Relaxed structures from a DFT study of the reaction PH3(g) → PH2* + H* (dissociative adsorption; PH2 goes to the Si atom and H to the Sb atom) at the two atoms of one dimer (bare Si and bare Sb) on clean Si(001)-2×1

They can include metastable forms and reference structures, such as a clean host or a free molecule. Learned potentials proposed many of the starting structures, and made any amorphous part.

A slab (H35PSbSi111, net moment 1 μB), relaxed in r2SCAN+rVV10 with the first 64 atoms held:
148
Lattice="15.3748 0 0 0 15.3748 0 0 0 25" pbc="T T F"
H 1.922 0.789 6
H 5.766 0.789 6
H 9.609 0.789 6
H 13.453 0.789 6
H 1.922 3.055 6
H 5.766 3.055 6
H 9.609 3.055 6
H 13.453 3.055 6
H 1.922 4.633 6
H 5.766 4.633 6
H 9.609 4.633 6
H 13.453 4.633 6
H 1.922 6.899 6
H 5.766 6.899 6
H 9.609 6.899 6
H 13.453 6.899 6
H 1.922 8.476 6
H 5.766 8.476 6
H 9.609 8.476 6
H 13.453 8.476 6
H 1.922 10.742 6
H 5.766 10.742 6
H 9.609 10.742 6
H 13.453 10.742 6
H 1.922 12.32 6
H 5.766 12.32 6
H 9.609 12.32 6
H 13.453 12.32 6
H 1.922 14.586 6
H 5.766 14.586 6
H 9.609 14.586 6
H 13.453 14.586 6
Si 1.922 1.922 6.968
Si 5.766 1.922 6.968
Si 9.609 1.922 6.968
Si 13.453 1.922 6.968
Si 1.922 5.766 6.968
Si 5.766 5.766 6.968
Si 9.609 5.766 6.968
Si 13.453 5.766 6.968
Si 1.922 9.609 6.968
Si 5.766 9.609 6.968
Si 9.609 9.609 6.968
Si 13.453 9.609 6.968
Si 1.922 13.453 6.968
Si 5.766 13.453 6.968
Si 9.609 13.453 6.968
Si 13.453 13.453 6.968
Si 0 1.922 8.327
Si 3.844 1.922 8.327
Si 7.687 1.922 8.327
Si 11.531 1.922 8.327
Si 0 5.766 8.327
Si 3.844 5.766 8.327
Si 7.687 5.766 8.327
Si 11.531 5.766 8.327
Si 0 9.609 8.327
Si 3.844 9.609 8.327
Si 7.687 9.609 8.327
Si 11.531 9.609 8.327
Si 0 13.453 8.327
Si 3.844 13.453 8.327
Si 7.687 13.453 8.327
Si 11.531 13.453 8.327
Si 11.585 -0.001 9.684
Si 15.347 -0.001 9.686
Si 3.865 3.843 9.684
Si 7.642 3.845 9.685
Si 11.561 3.843 9.682
Si 15.328 3.842 9.684
Si 3.895 7.69 9.68
Si 7.659 7.688 9.677
Si 11.578 7.689 9.683
Si 15.345 7.689 9.686
Si 3.865 11.531 9.69
Si 7.636 11.53 9.688
Si 11.545 11.531 9.689
Si 15.317 11.534 9.678
Si 3.897 15.372 9.679
Si 7.672 15.372 9.683
Si 1.941 -0.001 10.939
Si 9.6 3.852 10.947
Si 1.938 7.69 10.94
Si 9.618 7.685 10.938
Si 1.892 11.532 10.944
Si 9.633 -0.001 10.953
Si 1.906 3.843 10.954
Si 9.586 11.518 10.966
Si 13.468 0.005 11.146
Si 5.749 3.843 11.132
Si 13.445 3.838 11.136
Si 5.783 7.697 11.131
Si 13.463 7.687 11.141
Si 5.748 11.529 11.145
Si 13.433 11.542 11.134
Si 5.789 15.363 11.127
Si 1.952 1.916 12.269
Si 9.673 1.928 12.26
Si 1.952 5.771 12.269
Si 9.65 5.78 12.259
Si 1.926 9.61 12.271
Si 9.579 9.583 12.277
Si 9.616 13.45 12.285
Si 1.926 13.454 12.269
Si 5.747 1.909 12.524
Si 5.752 5.772 12.526
Si 13.418 5.761 12.542
Si 13.469 9.621 12.534
Si 13.406 1.924 12.558
Si 5.778 9.61 12.555
Si 5.775 13.452 12.552
Si 13.456 13.457 12.556
Si 7.797 1.921 13.725
Si 7.807 5.786 13.715
Si 11.427 9.597 13.744
Si 3.737 1.815 13.797
Si 0.088 1.936 13.762
Si 11.392 1.96 13.843
Si 0.089 5.749 13.762
Si 11.401 5.652 13.796
Si 3.738 5.872 13.795
Si 3.748 9.509 13.8
Si 0.11 9.731 13.811
Si 7.806 9.669 13.814
Si 0.112 13.339 13.812
Si 7.797 13.341 13.822
Si 3.747 13.554 13.801
Si 11.437 13.584 13.825
Si 1.036 7.729 14.544
Si 2.858 11.531 14.533
Si 10.511 11.584 14.531
Si 1.043 15.336 14.547
Si 8.751 15.336 14.545
Si 3.169 3.845 14.83
Si 8.675 3.848 14.761
Si 0.857 3.842 14.876
Si 8.361 7.691 14.949
Si 10.956 0.057 15.221
Si 8.299 11.512 15.245
Si 11.012 3.83 15.278
Si 3.255 7.695 15.258
Si 0.636 11.534 15.272
Si 3.263 15.368 15.263
Sb 10.965 7.662 15.43
H 6.194 3.924 16.775
P 7.606 3.898 16.791
H 7.911 5.016 17.589
H 7.87 2.832 17.672

A slab (H35PSbSi111, net moment 1 μB), relaxed in r2SCAN+rVV10 with the first 64 atoms held:
148
Lattice="15.3748 0 0 0 15.3748 0 0 0 25" pbc="T T F"
H 1.922 0.789 6
H 5.766 0.789 6
H 9.609 0.789 6
H 13.453 0.789 6
H 1.922 3.055 6
H 5.766 3.055 6
H 9.609 3.055 6
H 13.453 3.055 6
H 1.922 4.633 6
H 5.766 4.633 6
H 9.609 4.633 6
H 13.453 4.633 6
H 1.922 6.899 6
H 5.766 6.899 6
H 9.609 6.899 6
H 13.453 6.899 6
H 1.922 8.476 6
H 5.766 8.476 6
H 9.609 8.476 6
H 13.453 8.476 6
H 1.922 10.742 6
H 5.766 10.742 6
H 9.609 10.742 6
H 13.453 10.742 6
H 1.922 12.32 6
H 5.766 12.32 6
H 9.609 12.32 6
H 13.453 12.32 6
H 1.922 14.586 6
H 5.766 14.586 6
H 9.609 14.586 6
H 13.453 14.586 6
Si 1.922 1.922 6.968
Si 5.766 1.922 6.968
Si 9.609 1.922 6.968
Si 13.453 1.922 6.968
Si 1.922 5.766 6.968
Si 5.766 5.766 6.968
Si 9.609 5.766 6.968
Si 13.453 5.766 6.968
Si 1.922 9.609 6.968
Si 5.766 9.609 6.968
Si 9.609 9.609 6.968
Si 13.453 9.609 6.968
Si 1.922 13.453 6.968
Si 5.766 13.453 6.968
Si 9.609 13.453 6.968
Si 13.453 13.453 6.968
Si 0 1.922 8.327
Si 3.844 1.922 8.327
Si 7.687 1.922 8.327
Si 11.531 1.922 8.327
Si 0 5.766 8.327
Si 3.844 5.766 8.327
Si 7.687 5.766 8.327
Si 11.531 5.766 8.327
Si 0 9.609 8.327
Si 3.844 9.609 8.327
Si 7.687 9.609 8.327
Si 11.531 9.609 8.327
Si 0 13.453 8.327
Si 3.844 13.453 8.327
Si 7.687 13.453 8.327
Si 11.531 13.453 8.327
Si 3.909 -0.001 9.683
Si 7.668 0.002 9.682
Si 11.59 -0.001 9.682
Si 15.359 0 9.686
Si 3.866 3.843 9.685
Si 7.636 3.844 9.691
Si 11.544 3.843 9.686
Si 15.315 3.841 9.678
Si 3.908 7.688 9.684
Si 7.658 7.687 9.68
Si 11.579 7.688 9.686
Si 15.356 7.688 9.686
Si 3.867 11.531 9.684
Si 7.633 11.53 9.686
Si 11.545 11.532 9.683
Si 15.315 11.532 9.676
Si 9.633 0.003 10.94
Si 1.894 3.842 10.937
Si 1.951 7.688 10.942
Si 9.616 7.697 10.941
Si 1.894 11.531 10.933
Si 1.955 15.373 10.942
Si 9.589 3.853 10.967
Si 9.587 11.526 10.955
Si 13.48 -0.001 11.138
Si 5.743 3.843 11.144
Si 13.427 3.832 11.131
Si 5.79 7.691 11.149
Si 13.472 7.686 11.135
Si 5.742 11.531 11.142
Si 13.43 11.537 11.125
Si 5.794 15.371 11.143
Si 1.923 1.922 12.267
Si 9.615 1.918 12.279
Si 1.922 5.763 12.266
Si 9.575 5.793 12.272
Si 1.923 9.615 12.265
Si 9.57 9.598 12.272
Si 1.923 13.447 12.265
Si 9.602 13.462 12.257
Si 5.769 1.918 12.549
Si 13.468 5.754 12.53
Si 13.462 9.617 12.528
Si 13.447 13.45 12.544
Si 13.451 1.917 12.551
Si 5.772 5.763 12.552
Si 5.784 9.617 12.557
Si 5.779 13.45 12.552
Si 11.423 5.77 13.738
Si 11.407 9.602 13.721
Si 3.74 1.816 13.802
Si 11.434 1.775 13.821
Si 0.105 2.027 13.8
Si 7.795 2.005 13.808
Si 0.107 5.649 13.802
Si 7.801 5.702 13.803
Si 3.74 5.87 13.798
Si 3.744 9.509 13.797
Si 0.104 9.72 13.795
Si 7.81 9.714 13.815
Si 0.101 13.342 13.794
Si 7.803 13.323 13.814
Si 3.742 13.555 13.801
Si 11.397 13.552 13.755
Si 2.852 3.843 14.537
Si 10.513 3.779 14.528
Si 0.984 7.686 14.526
Si 2.855 11.531 14.549
Si 0.987 15.371 14.53
Si 8.684 15.35 14.531
Si 10.629 11.564 14.758
Si 8.302 7.703 14.917
Si 8.304 3.846 15.215
Si 3.205 7.69 15.244
Si 0.626 3.838 15.265
Si 0.615 11.531 15.265
Si 8.277 11.527 15.319
Si 10.911 15.336 15.256
Si 3.209 15.372 15.251
Sb 10.905 7.686 15.433
H 13.143 11.585 16.693
P 11.73 11.609 16.767
H 11.486 12.761 17.538
H 11.456 10.574 17.68

A slab (H35PSbSi111, net moment 1 μB), relaxed in r2SCAN+rVV10 with the first 64 atoms held:
148
Lattice="15.3748 0 0 0 15.3748 0 0 0 25" pbc="T T F"
H 1.922 0.789 6
H 5.766 0.789 6
H 9.609 0.789 6
H 13.453 0.789 6
H 1.922 3.055 6
H 5.766 3.055 6
H 9.609 3.055 6
H 13.453 3.055 6
H 1.922 4.633 6
H 5.766 4.633 6
H 9.609 4.633 6
H 13.453 4.633 6
H 1.922 6.899 6
H 5.766 6.899 6
H 9.609 6.899 6
H 13.453 6.899 6
H 1.922 8.476 6
H 5.766 8.476 6
H 9.609 8.476 6
H 13.453 8.476 6
H 1.922 10.742 6
H 5.766 10.742 6
H 9.609 10.742 6
H 13.453 10.742 6
H 1.922 12.32 6
H 5.766 12.32 6
H 9.609 12.32 6
H 13.453 12.32 6
H 1.922 14.586 6
H 5.766 14.586 6
H 9.609 14.586 6
H 13.453 14.586 6
Si 1.922 1.922 6.968
Si 5.766 1.922 6.968
Si 9.609 1.922 6.968
Si 13.453 1.922 6.968
Si 1.922 5.766 6.968
Si 5.766 5.766 6.968
Si 9.609 5.766 6.968
Si 13.453 5.766 6.968
Si 1.922 9.609 6.968
Si 5.766 9.609 6.968
Si 9.609 9.609 6.968
Si 13.453 9.609 6.968
Si 1.922 13.453 6.968
Si 5.766 13.453 6.968
Si 9.609 13.453 6.968
Si 13.453 13.453 6.968
Si 0 1.922 8.327
Si 3.844 1.922 8.327
Si 7.687 1.922 8.327
Si 11.531 1.922 8.327
Si 0 5.766 8.327
Si 3.844 5.766 8.327
Si 7.687 5.766 8.327
Si 11.531 5.766 8.327
Si 0 9.609 8.327
Si 3.844 9.609 8.327
Si 7.687 9.609 8.327
Si 11.531 9.609 8.327
Si 0 13.453 8.327
Si 3.844 13.453 8.327
Si 7.687 13.453 8.327
Si 11.531 13.453 8.327
Si 3.903 0 9.685
Si 7.675 0 9.692
Si 11.587 0 9.692
Si 15.359 0 9.688
Si 3.858 3.842 9.682
Si 7.634 3.844 9.686
Si 11.554 3.842 9.685
Si 15.322 3.842 9.683
Si 3.894 7.687 9.679
Si 7.652 7.687 9.67
Si 11.592 7.687 9.676
Si 15.358 7.687 9.681
Si 3.858 11.532 9.682
Si 7.634 11.531 9.687
Si 11.553 11.532 9.685
Si 15.321 11.533 9.683
Si 1.944 7.687 10.947
Si 9.622 7.687 10.908
Si 1.949 0 10.951
Si 9.637 0 10.97
Si 1.898 3.841 10.952
Si 9.593 3.838 10.951
Si 1.897 11.534 10.951
Si 9.593 11.536 10.953
Si 5.793 -0.001 11.143
Si 13.48 -0.001 11.145
Si 5.738 3.832 11.132
Si 13.433 3.833 11.137
Si 5.781 7.687 11.13
Si 13.478 7.687 11.134
Si 5.737 11.542 11.132
Si 13.432 11.541 11.137
Si 9.598 5.784 12.231
Si 9.597 9.59 12.232
Si 1.921 1.921 12.277
Si 9.602 1.928 12.299
Si 1.922 5.767 12.269
Si 1.922 9.608 12.268
Si 9.602 13.447 12.3
Si 1.92 13.454 12.277
Si 5.75 5.758 12.524
Si 13.484 5.763 12.532
Si 5.75 9.616 12.523
Si 13.483 9.611 12.532
Si 5.759 1.92 12.552
Si 13.458 1.92 12.557
Si 5.757 13.455 12.553
Si 13.457 13.454 12.558
Si 7.804 5.638 13.728
Si 11.423 5.765 13.72
Si 11.423 9.611 13.721
Si 7.801 9.735 13.729
Si 3.736 1.812 13.806
Si 11.433 1.799 13.818
Si 0.109 2.024 13.807
Si 7.777 2.024 13.818
Si 0.12 5.657 13.812
Si 3.737 5.864 13.793
Si 3.737 9.512 13.793
Si 0.119 9.716 13.812
Si 0.109 13.349 13.808
Si 7.776 13.352 13.817
Si 3.734 13.562 13.805
Si 11.433 13.577 13.819
Si 0.986 -0.001 14.539
Si 2.86 3.838 14.533
Si 10.515 3.792 14.54
Si 0.99 7.687 14.546
Si 2.859 11.537 14.533
Si 10.518 11.584 14.545
Si 8.652 0 14.565
Si 8.346 7.686 14.742
Si 3.229 7.688 15.25
Si 3.21 0 15.265
Si 10.882 0.001 15.266
Si 0.639 3.838 15.264
Si 8.287 3.867 15.253
Si 0.638 11.533 15.265
Si 8.288 11.508 15.251
Sb 10.907 7.688 15.427
P 7.21 7.68 16.764
H 6.282 6.633 16.904
H 6.425 8.824 16.99
H 7.95 7.588 17.957
